Relaxed structures: RbAlPH

In RbAlPH, every P atom was replaced by As or Sb. Each began in the structure of RbAlPH, and the atoms and the lattice relaxed within its symmetry.

RbAlPH (P63mc), relaxed in LDA (GPAW):
{"group": "P6_3mc", "cell": {"a": 3.925, "c": 12.359}, "sites": [["Al", "2a", 0, 0, 0.2423], ["H", "2a", 0, 0, 0.1079], ["P", "2b", "1/3", "2/3", 0.3008], ["Rb", "2b", "1/3", "2/3", 0.0001]]}

RbAlPH (P63mc), relaxed in revTPSS (VASP):
{"group": "P6_3mc", "cell": {"a": 3.975, "c": 12.747}, "sites": [["Al", "2a", 0, 0, 0.2416], ["H", "2a", 0, 0, 0.1118], ["P", "2b", "1/3", "2/3", 0.2981], ["Rb", "2b", "1/3", "2/3", 0.9996]]}

RbAlPH (P63mc), relaxed in HSEsol (VASP):
{"group": "P6_3mc", "cell": {"a": 3.943, "c": 12.595}, "sites": [["Al", "2a", 0, 0, 0.2421], ["H", "2a", 0, 0, 0.1104], ["P", "2b", "1/3", "2/3", 0.2991], ["Rb", "2b", "1/3", "2/3", 0.9995]]}

RbAlAsH (P63mc), relaxed in PBEsol (VASP):
{"group": "P6_3mc", "cell": {"a": 4.09, "c": 12.642}, "sites": [["Al", "2a", 0, 0, 0.2392], ["As", "2b", "1/3", "2/3", 0.3019], ["H", "2a", 0, 0, 0.1073], ["Rb", "2b", "1/3", "2/3", 0.0027]]}

RbAlAsH (P63mc), relaxed in r2SCAN (VASP):
{"group": "P6_3mc", "cell": {"a": 4.096, "c": 12.809}, "sites": [["Al", "2a", 0, 0, 0.2392], ["As", "2b", "1/3", "2/3", 0.2997], ["H", "2a", 0, 0, 0.1101], ["Rb", "2b", "1/3", "2/3", 0.0021]]}

RbAlAsH (P63mc), relaxed in LDA (GPAW):
{"group": "P6_3mc", "cell": {"a": 4.049, "c": 12.395}, "sites": [["Al", "2a", 0, 0, 0.2395], ["As", "2b", "1/3", "2/3", 0.303], ["H", "2a", 0, 0, 0.1056], ["Rb", "2b", "1/3", "2/3", 0.003]]}

RbAlAsH (P63mc), relaxed in revTPSS (VASP):
{"group": "P6_3mc", "cell": {"a": 4.105, "c": 12.805}, "sites": [["Al", "2a", 0, 0, 0.2389], ["As", "2b", "1/3", "2/3", 0.2999], ["H", "2a", 0, 0, 0.1097], ["Rb", "2b", "1/3", "2/3", 0.0026]]}

RbAlAsH (P63mc), relaxed in HSEsol (VASP):
{"group": "P6_3mc", "cell": {"a": 4.067, "c": 12.65}, "sites": [["Al", "2a", 0, 0, 0.2394], ["As", "2b", "1/3", "2/3", 0.3008], ["H", "2a", 0, 0, 0.1085], ["Rb", "2b", "1/3", "2/3", 0.0024]]}

RbAlSbH (P63mc), relaxed in PBEsol (VASP):
{"group": "P6_3mc", "cell": {"a": 4.39, "c": 12.92}, "sites": [["Al", "2a", 0, 0, 0.2332], ["H", "2a", 0, 0, 0.104], ["Rb", "2b", "1/3", "2/3", 0.01], ["Sb", "2b", "1/3", "2/3", 0.3039]]}

RbAlSbH (P63mc), relaxed in r2SCAN (VASP):
{"group": "P6_3mc", "cell": {"a": 4.413, "c": 13.098}, "sites": [["Al", "2a", 0, 0, 0.2332], ["H", "2a", 0, 0, 0.1068], ["Rb", "2b", "1/3", "2/3", 0.0092], ["Sb", "2b", "1/3", "2/3", 0.3019]]}

RbAlSbH (P63mc), relaxed in LDA (GPAW):
{"group": "P6_3mc", "cell": {"a": 4.336, "c": 12.632}, "sites": [["Al", "2a", 0, 0, 0.2338], ["H", "2a", 0, 0, 0.1021], ["Rb", "2b", "1/3", "2/3", 0.0101], ["Sb", "2b", "1/3", "2/3", 0.3051]]}

RbAlSbH (P63mc), relaxed in revTPSS (VASP):
{"group": "P6_3mc", "cell": {"a": 4.41, "c": 13.128}, "sites": [["Al", "2a", 0, 0, 0.2328], ["H", "2a", 0, 0, 0.1067], ["Rb", "2b", "1/3", "2/3", 0.0099], ["Sb", "2b", "1/3", "2/3", 0.3018]]}

RbAlSbH (P63mc), relaxed in HSEsol (VASP):
{"group": "P6_3mc", "cell": {"a": 4.37, "c": 12.942}, "sites": [["Al", "2a", 0, 0, 0.2334], ["H", "2a", 0, 0, 0.1054], ["Rb", "2b", "1/3", "2/3", 0.0096], ["Sb", "2b", "1/3", "2/3", 0.3027]]}

RbAlAsH (P63mc), held on the lattice of RbAlPH, relaxed in HSE06 (VASP):
{"group": "P6_3mc", "cell": {"a": 3.965, "c": 12.776}, "sites": [["Al", "2a", 0, 0, 0.2381], ["As", "2b", "1/3", "2/3", 0.3021], ["H", "2a", 0, 0, 0.1091], ["Rb", "2b", "1/3", "2/3", 0.0018]]}

RbAlAsH (P63mc), held on the lattice of RbAlPH, relaxed in PBEsol (VASP):
{"group": "P6_3mc", "cell": {"a": 3.958, "c": 12.584}, "sites": [["Al", "2a", 0, 0, 0.238], ["As", "2b", "1/3", "2/3", 0.3043], ["H", "2a", 0, 0, 0.1062], ["Rb", "2b", "1/3", "2/3", 0.0026]]}

RbAlAsH (P63mc), held on the lattice of RbAlPH, relaxed in r2SCAN (VASP):
{"group": "P6_3mc", "cell": {"a": 3.966, "c": 12.761}, "sites": [["Al", "2a", 0, 0, 0.2381], ["As", "2b", "1/3", "2/3", 0.3018], ["H", "2a", 0, 0, 0.1091], ["Rb", "2b", "1/3", "2/3", 0.002]]}

RbAlAsH (P63mc), held on the lattice of RbAlPH, relaxed in LDA (GPAW):
{"group": "P6_3mc", "cell": {"a": 3.925, "c": 12.359}, "sites": [["Al", "2a", 0, 0, 0.2383], ["As", "2b", "1/3", "2/3", 0.3051], ["H", "2a", 0, 0, 0.1047], ["Rb", "2b", "1/3", "2/3", 0.0029]]}

RbAlAsH (P63mc), held on the lattice of RbAlPH, relaxed in revTPSS (VASP):
{"group": "P6_3mc", "cell": {"a": 3.975, "c": 12.747}, "sites": [["Al", "2a", 0, 0, 0.2377], ["As", "2b", "1/3", "2/3", 0.3023], ["H", "2a", 0, 0, 0.1084], ["Rb", "2b", "1/3", "2/3", 0.0027]]}

RbAlAsH (P63mc), held on the lattice of RbAlPH, relaxed in HSEsol (VASP):
{"group": "P6_3mc", "cell": {"a": 3.943, "c": 12.594}, "sites": [["Al", "2a", 0, 0, 0.2383], ["As", "2b", "1/3", "2/3", 0.3031], ["H", "2a", 0, 0, 0.1075], ["Rb", "2b", "1/3", "2/3", 0.0022]]}
